Relaxed crystal structures

SnI3Cl3 (P-1), relaxed in r2SCAN+rVV10:
{"group": "P-1", "cell": {"a": 7.515, "b": 6.768, "c": 10.851, "alpha": 72.27, "beta": 79.48, "gamma": 88.35}, "sites": [["Sn", "2i", 0.7498, 0.7798, 0.5568], ["Cl", "2i", 0.728, 0.0585, 0.6407], ["Cl", "2i", 0.9784, 0.5809, 0.6445], ["Cl", "2i", 0.4866, 0.5815, 0.6516], ["I", "2i", 0.7892, 0.9209, 0.2974], ["I", "2i", 0.8323, 0.5902, 0.005], ["I", "2i", 0.4119, 0.8172, 0.0095]]}

Sn3I8Cl12 (C2), relaxed in r2SCAN+rVV10:
{"group": "C2", "cell": {"a": 4.868, "b": 18.674, "c": 18.594, "beta": 89.36}, "sites": [["Sn", "2a", 0, 0.75, 0], ["Sn", "4c", 0.0326, 0.2455, 0.3541], ["Cl", "4c", 0.7454, 0.1767, 0.0753], ["Cl", "4c", 0.2388, 0.3226, 0.074], ["Cl", "4c", 0.2848, 0.1726, 0.4282], ["Cl", "4c", 0.7885, 0.1712, 0.2795], ["Cl", "4c", 0.767, 0.3188, 0.4261], ["Cl", "4c", 0.2912, 0.3183, 0.2799], ["I", "4c", 0.1709, 0.0017, 0.0592], ["I", "4c", 0.6666, -0.0027, 0.1873], ["I", "4c", 0.3304, -0.0049, 0.3087], ["I", "4c", 0.8318, -0.0058, 0.44]]}

Na2SnI4 (Cmcm), relaxed in r2SCAN+rVV10:
{"group": "Cmcm", "cell": {"a": 12.818, "b": 12.729, "c": 6.371}, "sites": [["Sn", "4c", 0, 0.1453, 0.25], ["Na", "8g", 0.2551, 0.8789, 0.25], ["I", "4c", 0, 0.8678, 0.25], ["I", "4c", 0, 0.3754, 0.25], ["I", "8g", 0.2478, 0.1283, 0.25]]}

Na2SnI4 (Fmmm), relaxed in r2SCAN:
{"group": "Fmmm", "cell": {"a": 9.152, "b": 18.13, "c": 12.978}, "sites": [["Sn", "8h", 0, 0.1267, 0], ["Na", "8d", 0.25, 0, 0.25], ["Na", "8f", 0.25, 0.25, 0.25], ["I", "8g", 0.2407, 0, 0], ["I", "8e", 0.25, 0.25, 0], ["I", "16m", 0, 0.1246, 0.2458]]}

Na7Sn2I11 (C2/m), relaxed in r2SCAN:
{"group": "C2/m", "cell": {"a": 14.563, "b": 6.418, "c": 16.661, "beta": 104.91}, "sites": [["Sn", "4i", 0.1824, 0, 0.2574], ["Na", "2a", 0, 0, 0], ["Na", "4i", 0.5488, 0, 0.8319], ["Na", "4i", 0.0872, 0, 0.6372], ["Na", "4i", 0.6395, 0, 0.4581], ["I", "2b", 0, 0.5, 0], ["I", "4i", 0.0349, 0, 0.8145], ["I", "4i", 0.5853, 0, 0.6386], ["I", "4i", 0.1355, 0, 0.4604], ["I", "4i", 0.6833, 0, 0.2759], ["I", "4i", 0.2261, 0, 0.0979]]}

Na2SnI4 (C2/m), relaxed in r2SCAN:
{"group": "C2/m", "cell": {"a": 12.928, "b": 13.023, "c": 16.447, "beta": 101.18}, "sites": [["Sn", "2a", 0, 0, 0], ["Sn", "4i", 0.1185, 0, 0.4012], ["Sn", "4i", 0.7846, 0, 0.1979], ["Na", "4e", 0.25, 0.25, 0], ["Na", "8j", 0.0481, 0.2559, 0.2006], ["Na", "8j", 0.8533, 0.2556, 0.4002], ["I", "4i", 0.2474, 0, -0.0058], ["I", "4i", 0.0578, 0, 0.1965], ["I", "4i", 0.5559, 0, 0.1942], ["I", "4i", 0.845, 0, 0.4053], ["I", "4i", 0.3456, 0, 0.3994], ["I", "4g", 0, 0.2442, 0], ["I", "8j", 0.1027, 0.2452, 0.3998], ["I", "8j", 0.7981, 0.2456, 0.1989]]}

Na2SnI4 (P-1), relaxed in r2SCAN:
{"group": "P-1", "cell": {"a": 9.205, "b": 10.221, "c": 16.481, "alpha": 79.57, "beta": 97.55, "gamma": 116.29}, "sites": [["Sn", "1a", 0, 0, 0], ["Sn", "2i", 0.938, 0.1221, 0.5969], ["Sn", "2i", 0.8874, 0.2082, 0.1974], ["Na", "2i", 0.7434, 0.5, -0.0055], ["Na", "2i", 0.6971, 0.5977, 0.5997], ["Na", "2i", 0.6461, 0.6999, 0.2028], ["Na", "2i", 0.5955, 0.7975, 0.8012], ["Na", "2i", 0.5477, 0.8944, 0.3989], ["I", "2i", 0.9736, 0.0546, 0.8042], ["I", "2i", 0.9246, 0.1567, 0.4061], ["I", "2i", 0.8808, 0.2489, 0.0077], ["I", "2i", 0.8176, 0.3403, 0.602], ["I", "2i", 0.7709, 0.4433, 0.1906], ["I", "2i", 0.7153, 0.5499, 0.7986], ["I", "2i", 0.6733, 0.6484, 0.4007], ["I", "2i", 0.6355, 0.7534, 0.0025], ["I", "2i", 0.5901, 0.8625, 0.5999], ["I", "2i", 0.545, 0.9641, 0.201]]}

K2SnI4 (C2/m), relaxed in r2SCAN:
{"group": "C2/m", "cell": {"a": 14.103, "b": 14.099, "c": 6.947, "beta": 89.98}, "sites": [["Sn", "4i", 0.1329, 0, 0.2646], ["K", "8j", 0.8742, 0.254, 0.2514], ["I", "4i", 0.8718, 0, 0.3077], ["I", "4i", 0.3401, 0, 0.2422], ["I", "8j", 0.1245, 0.2279, 0.2497]]}

K2SnI4 (C2/m), relaxed in r2SCAN+rVV10:
{"group": "C2/m", "cell": {"a": 13.843, "b": 13.844, "c": 6.834, "beta": 89.83}, "sites": [["Sn", "4i", 0.1322, 0, 0.256], ["K", "8j", 0.8748, 0.254, 0.2527], ["I", "4i", 0.8691, 0, 0.3074], ["I", "4i", 0.343, 0, 0.2267], ["I", "8j", 0.1247, 0.2311, 0.2482]]}
